Relaxed structures: Cmcm NbB(111) on Cmc21 Zn2PN3(100)

4 cells of NbB(111) on 3 of Zn2PN3(100), with [11-2] along [010]; the film is strained by +1.2% and −3.7% in the plane and +0.6% along its normal. The learned potential PET-MAD placed the film on the substrate, for up to three pairs of terminations. DFT then relaxed up to 6 Å on each side of the interface, with the rest of the substrate held and the rest of the film rigid, and the same atoms of each slab alone.

The interface (48 B, 72 N, 48 Nb, 24 P and 48 Zn atoms), relaxed in r2SCAN+rVV10:
240
Lattice="0 5.4378 0 -14.7597 0 0 0 0 44.8" pbc="T T F"
N -12.772 1.644 7.163
N -7.852 1.644 7.163
N -2.932 1.644 7.163
Zn -14.667 1.952 7.25
Zn -9.748 1.952 7.25
Zn -4.828 1.952 7.25
N -10.313 3.795 7.164
N -5.393 3.795 7.164
N -0.473 3.795 7.164
Zn -12.206 3.486 7.252
Zn -7.286 3.486 7.252
Zn -2.366 3.486 7.252
N -10.65 0.652 8.533
N -5.73 0.652 8.533
N -0.811 0.652 8.533
P -12.366 0.882 8.514
P -7.446 0.882 8.514
P -2.526 0.882 8.514
P -9.906 4.558 8.514
P -4.986 4.558 8.514
P -0.066 4.558 8.514
N -13.11 4.788 8.534
N -8.19 4.788 8.534
N -3.27 4.788 8.534
N -12.762 1.648 9.892
N -7.843 1.648 9.892
N -2.923 1.648 9.892
N -10.303 3.79 9.891
N -5.383 3.79 9.891
N -0.463 3.79 9.891
Zn -14.755 1.855 10.115
Zn -9.835 1.855 10.115
Zn -4.915 1.855 10.115
Zn -12.294 3.583 10.115
Zn -7.375 3.583 10.115
Zn -2.455 3.583 10.115
Zn -12.303 0.866 11.664
Zn -7.383 0.866 11.664
Zn -2.463 0.866 11.664
Zn -9.845 4.571 11.665
Zn -4.925 4.571 11.665
Zn -0.005 4.571 11.665
N -10.309 1.066 11.869
N -5.39 1.066 11.869
N -0.47 1.066 11.869
N -12.77 4.371 11.869
N -7.85 4.371 11.869
N -2.93 4.371 11.869
P -9.902 1.851 13.212
P -4.982 1.851 13.212
P -0.062 1.851 13.212
N -13.121 2.075 13.212
N -8.201 2.075 13.212
N -3.281 2.075 13.212
N -10.661 3.363 13.212
N -5.741 3.363 13.212
N -0.821 3.363 13.212
P -12.362 3.587 13.212
P -7.442 3.587 13.212
P -2.522 3.587 13.212
N -10.309 1.066 14.556
N -5.39 1.066 14.556
N -0.47 1.066 14.556
N -12.77 4.371 14.556
N -7.85 4.371 14.556
N -2.93 4.371 14.556
Zn -12.3 0.866 14.746
Zn -7.38 0.866 14.746
Zn -2.46 0.866 14.746
Zn -9.84 4.572 14.746
Zn -4.92 4.572 14.746
Zn -0.001 4.572 14.746
Zn -9.84 1.853 16.333
Zn -4.92 1.853 16.333
Zn -0.001 1.853 16.333
Zn -12.3 3.584 16.333
Zn -7.38 3.584 16.333
Zn -2.46 3.584 16.333
N -12.77 1.653 16.523
N -7.85 1.653 16.523
N -2.93 1.653 16.523
N -10.309 3.785 16.523
N -5.39 3.785 16.523
N -0.47 3.785 16.523
N -10.661 0.644 17.867
N -5.741 0.644 17.867
N -0.821 0.644 17.867
P -12.362 0.868 17.867
P -7.442 0.868 17.867
P -2.522 0.868 17.867
P -9.902 4.57 17.867
P -4.982 4.57 17.867
P -0.062 4.57 17.867
N -13.121 4.794 17.867
N -8.201 4.794 17.867
N -3.281 4.794 17.867
N -12.745 1.663 19.207
N -7.861 1.651 19.221
N -2.951 1.668 19.2
N -10.309 3.778 19.215
N -5.39 3.799 19.222
N -0.478 3.77 19.198
Zn -14.741 1.853 19.335
Zn -4.933 1.867 19.4
Zn -12.306 3.598 19.399
Zn -7.373 3.58 19.402
Zn -2.47 3.597 19.432
Zn -9.847 1.842 19.465
Zn -12.213 0.847 20.965
Zn -7.409 0.91 21.035
Zn -2.517 0.879 20.973
N -0.537 1.008 21.034
Zn -14.745 4.565 20.963
Zn -9.792 4.575 20.96
Zn -4.964 4.612 21.011
N -5.413 1.133 21.196
N -12.766 4.434 21.169
N -7.818 4.385 21.163
N -2.978 4.401 21.204
N -10.257 1.032 21.327
N -13.143 2.075 22.201
P -0.022 1.831 22.286
N -0.803 3.349 22.385
N -10.65 3.381 22.391
P -12.351 3.502 22.41
P -4.976 1.911 22.539
N -3.266 2.122 22.538
P -2.484 3.638 22.546
P -9.909 1.908 22.643
N -8.209 2.127 22.623
N -5.769 3.437 22.588
P -7.502 3.671 22.577
N -0.34 1.212 23.755
N -8.086 4.555 23.799
N -5.33 1.105 23.883
N -12.627 3.995 23.932
N -2.784 4.417 23.94
Zn -2.364 0.954 24.008
Zn -10.262 4.666 23.965
Zn -7.323 0.974 24.129
N -10.45 1.286 24.089
Zn -4.918 4.538 24.103
Zn -14.61 3.266 24.254
Zn -13.624 0.185 24.519
B -9.848 1.274 25.533
Nb -12.105 2.138 25.792
Nb -4.897 1.868 25.912
Nb -8.417 4.631 25.932
B -6.187 3.827 25.979
Nb -1.318 4.63 26.045
B -2.684 1.133 26.086
B -13.868 3.824 26.107
B -9.956 2.822 26.523
Nb -11.475 4.692 26.49
Nb -0.445 1.91 26.554
Nb -7.726 1.975 26.615
Nb -4.064 4.63 26.644
B -13.833 0.038 26.682
B -6.341 0.038 26.678
B -2.76 2.738 26.723
B -11.414 2.868 28
B -7.712 0.136 28.067
B -0.355 0.145 28.114
Nb -9.991 0.963 28.136
B -4.032 2.848 28.139
Nb -2.61 0.94 28.326
Nb -13.703 3.661 28.279
Nb -6.276 3.663 28.287
Nb -12.912 0.987 28.679
Nb -5.534 0.969 28.732
Nb -9.24 3.707 28.68
Nb -1.849 3.679 28.743
B -7.809 1.78 28.921
B -0.43 1.778 28.921
B -11.492 4.508 28.866
B -4.12 4.491 28.958
B -9.144 1.879 30.262
B -1.749 1.889 30.327
B -12.812 4.622 30.286
B -5.444 4.608 30.314
Nb -11.406 2.69 30.449
Nb -4.029 2.684 30.511
Nb -7.729 5.408 30.481
Nb -0.337 5.409 30.491
Nb -14.335 2.712 30.949
Nb -6.955 2.712 30.949
Nb -10.645 5.431 30.949
Nb -3.265 5.431 30.949
B -12.922 0.806 31.131
B -5.542 0.806 31.131
B -9.232 3.525 31.131
B -1.852 3.525 31.131
B -14.241 0.898 32.517
B -6.862 0.898 32.517
B -10.552 3.617 32.517
B -3.172 3.617 32.517
Nb -9.142 1.711 32.7
Nb -1.762 1.711 32.7
Nb -12.832 4.43 32.7
Nb -5.452 4.43 32.7
Nb -12.067 1.742 33.164
Nb -4.687 1.742 33.164
Nb -8.377 4.461 33.164
Nb -0.997 4.461 33.164
B -14.346 2.541 33.346
B -6.967 2.541 33.346
B -10.656 5.26 33.346
B -3.277 5.26 33.346
B -8.292 2.656 34.737
B -0.912 2.656 34.737
B -11.982 5.375 34.737
B -4.602 5.375 34.737
Nb -14.262 0.741 34.94
Nb -6.882 0.741 34.94
Nb -10.572 3.46 34.94
Nb -3.192 3.46 34.94
Nb -9.804 0.778 35.364
Nb -2.425 0.778 35.364
Nb -13.494 3.497 35.364
Nb -6.115 3.497 35.364
B -12.086 1.583 35.575
B -4.706 1.583 35.575
B -8.396 4.302 35.575
B -1.016 4.302 35.575
B -13.41 1.69 37.061
B -6.03 1.69 37.061
Nb -8.323 2.503 37.072
Nb -0.943 2.503 37.072
B -9.72 4.409 37.061
B -2.34 4.409 37.061
Nb -12.012 5.222 37.072
Nb -4.633 5.222 37.072
Nb -11.272 2.498 37.599
Nb -3.892 2.498 37.599
Nb -7.582 5.217 37.599
Nb -0.202 5.217 37.599
B -9.802 0.639 37.693
B -2.422 0.639 37.693
B -13.491 3.358 37.693
B -6.112 3.358 37.693

The strained slab of Cmcm NbB(111) alone (48 B and 48 Nb atoms), relaxed in r2SCAN+rVV10:
96
Lattice="0 5.4378 0 -14.7597 0 0 0 0 25.6" pbc="T T F"
B -9.996 1.161 6.94
B -2.617 1.161 6.94
B -13.686 3.88 6.94
B -6.307 3.88 6.94
Nb -12.246 2.019 7.027
Nb -4.866 2.019 7.027
Nb -8.556 4.738 7.027
Nb -1.176 4.738 7.027
B -13.76 0.113 7.525
B -6.381 0.113 7.525
Nb -7.79 2.016 7.548
Nb -0.41 2.016 7.548
B -10.07 2.832 7.525
B -2.691 2.832 7.525
Nb -11.48 4.735 7.548
Nb -4.1 4.735 7.548
B -7.744 0.205 9.06
B -0.364 0.205 9.06
B -11.434 2.924 9.06
B -4.054 2.924 9.06
Nb -10.009 1.015 9.253
Nb -2.629 1.015 9.253
Nb -13.699 3.734 9.253
Nb -6.319 3.734 9.253
Nb -12.939 1.039 9.681
Nb -5.559 1.039 9.681
Nb -9.249 3.758 9.681
Nb -1.869 3.758 9.681
B -7.831 1.845 9.891
B -0.451 1.845 9.891
B -11.521 4.564 9.891
B -4.141 4.564 9.891
B -9.159 1.954 11.283
B -1.779 1.954 11.283
B -12.848 4.673 11.283
B -5.468 4.673 11.283
Nb -7.748 0.033 11.463
Nb -0.368 0.033 11.463
Nb -11.438 2.752 11.463
Nb -4.058 2.752 11.463
Nb -10.67 0.056 11.927
Nb -3.29 0.056 11.927
Nb -14.36 2.775 11.927
Nb -6.98 2.775 11.927
B -12.947 0.869 12.11
B -5.567 0.869 12.11
B -9.257 3.588 12.11
B -1.877 3.588 12.11
B -14.267 0.961 13.495
B -6.887 0.961 13.495
B -10.577 3.68 13.495
B -3.197 3.68 13.495
Nb -9.167 1.774 13.678
Nb -1.787 1.774 13.678
Nb -12.857 4.493 13.678
Nb -5.477 4.493 13.678
Nb -12.092 1.805 14.142
Nb -4.712 1.805 14.142
Nb -8.402 4.524 14.142
Nb -1.022 4.524 14.142
B -14.372 2.604 14.324
B -6.992 2.604 14.324
B -10.682 5.323 14.324
B -3.302 5.323 14.324
B -12.007 0 15.716
B -4.628 0 15.716
B -8.317 2.719 15.716
B -0.938 2.719 15.716
Nb -14.287 0.804 15.919
Nb -6.907 0.804 15.919
Nb -10.597 3.523 15.919
Nb -3.217 3.523 15.919
Nb -9.83 0.841 16.343
Nb -2.45 0.841 16.343
Nb -13.52 3.56 16.343
Nb -6.14 3.56 16.343
B -12.112 1.646 16.553
B -4.732 1.646 16.553
B -8.422 4.365 16.553
B -1.042 4.365 16.553
B -13.435 1.753 18.039
B -6.055 1.753 18.039
B -9.745 4.472 18.039
B -2.365 4.472 18.039
Nb -8.348 2.566 18.05
Nb -0.968 2.566 18.05
Nb -12.038 5.285 18.05
Nb -4.658 5.285 18.05
Nb -11.297 2.561 18.577
Nb -3.917 2.561 18.577
Nb -7.607 5.28 18.577
Nb -0.228 5.28 18.577
B -9.827 0.703 18.671
B -2.447 0.703 18.671
B -13.517 3.421 18.671
B -6.137 3.421 18.671
